Relaxed crystal structures

Mn3Zn2N (P4132), relaxed in r2SCAN:
{"group": "P4_132", "cell": {"a": 6.589}, "sites": [["Mn", "12d", 0.125, 0.2102, 0.4602], ["Zn", "8c", 0.0707, 0.0707, 0.0707], ["N", "4a", 0.375, 0.375, 0.375]]}

Mn6Zn2BN (Fm-3m), relaxed in r2SCAN:
{"group": "Fm-3m", "cell": {"a": 8.003}, "sites": [["N", "4a", 0, 0, 0], ["B", "4b", 0.5, 0.5, 0.5], ["Zn", "8c", 0.25, 0.25, 0.25], ["Mn", "24e", 0.2479, 0, 0]]}

Mn2ZnB2 (Cmmm), relaxed in r2SCAN:
{"group": "Cmmm", "cell": {"a": 2.946, "b": 11.044, "c": 3.049}, "sites": [["Zn", "2a", 0, 0, 0], ["B", "4i", 0, 0.2084, 0], ["Mn", "4j", 0, 0.3546, 0.5]]}

ZnMnN2 (P3m1), relaxed in r2SCAN:
{"group": "P3m1", "cell": {"a": 2.963, "c": 5.201}, "sites": [["Mn", "1a", 0, 0, 0], ["N", "1b", "1/3", "2/3", 0.1815], ["Zn", "1b", "1/3", "2/3", 0.5492], ["N", "1c", "2/3", "1/3", 0.7726]]}

ZnMn2N3 (R3m), relaxed in r2SCAN:
{"group": "R3m", "cell": {"a": 2.967, "c": 22.881}, "sites": [["N", "3a", 0, 0, 0], ["Mn", "3a", 0, 0, 0.3841], ["N", "3a", 0, 0, 0.7702], ["Mn", "3a", 0, 0, 0.1578], ["N", "3a", 0, 0, 0.5323], ["Zn", "3a", 0, 0, 0.6155]]}

Zn3Mn4N8 (P3m1), relaxed in r2SCAN:
{"group": "P3m1", "cell": {"a": 5.847, "c": 5.255}, "sites": [["Mn", "1b", "1/3", "2/3", 0], ["Mn", "3d", 0.8345, 0.1655, -0.0074], ["N", "1a", 0, 0, 0.1455], ["N", "3d", 0.5035, 0.4965, 0.181], ["Zn", "3d", 0.4987, 0.5013, 0.5432], ["N", "1c", "2/3", "1/3", 0.7651], ["N", "3d", 0.1733, 0.8267, 0.7798]]}

Zn9Mn9N17 (P3m1), relaxed in r2SCAN:
{"group": "P3m1", "cell": {"a": 8.864, "c": 5.185}, "sites": [["Mn", "3d", 0.114, 0.886, 0.003], ["Mn", "3d", 0.4439, 0.5561, -0.0002], ["Mn", "3d", 0.7785, 0.2215, -0.0026], ["N", "3d", 0.2253, 0.7747, 0.1828], ["N", "3d", 0.5552, 0.4448, 0.1786], ["N", "3d", 0.8905, 0.1095, 0.1791], ["Zn", "3d", 0.2222, 0.7778, 0.5494], ["Zn", "3d", 0.5559, 0.4441, 0.5467], ["Zn", "3d", 0.8988, 0.1012, 0.5548], ["N", "1b", "1/3", "2/3", 0.7709], ["N", "1c", "2/3", "1/3", 0.7709], ["N", "6e", 0.3306, 0.0014, 0.7672]]}

CaZnMn2N4 (R3m), relaxed in r2SCAN:
{"group": "R3m", "cell": {"a": 3.026, "c": 31.43}, "sites": [["N", "3a", 0, 0, 0], ["Mn", "3a", 0, 0, 0.7025], ["N", "3a", 0, 0, 0.4012], ["Ca", "3a", 0, 0, 0.1225], ["N", "3a", 0, 0, 0.8368], ["Mn", "3a", 0, 0, 0.5389], ["N", "3a", 0, 0, 0.2353], ["Zn", "3a", 0, 0, 0.2952]]}
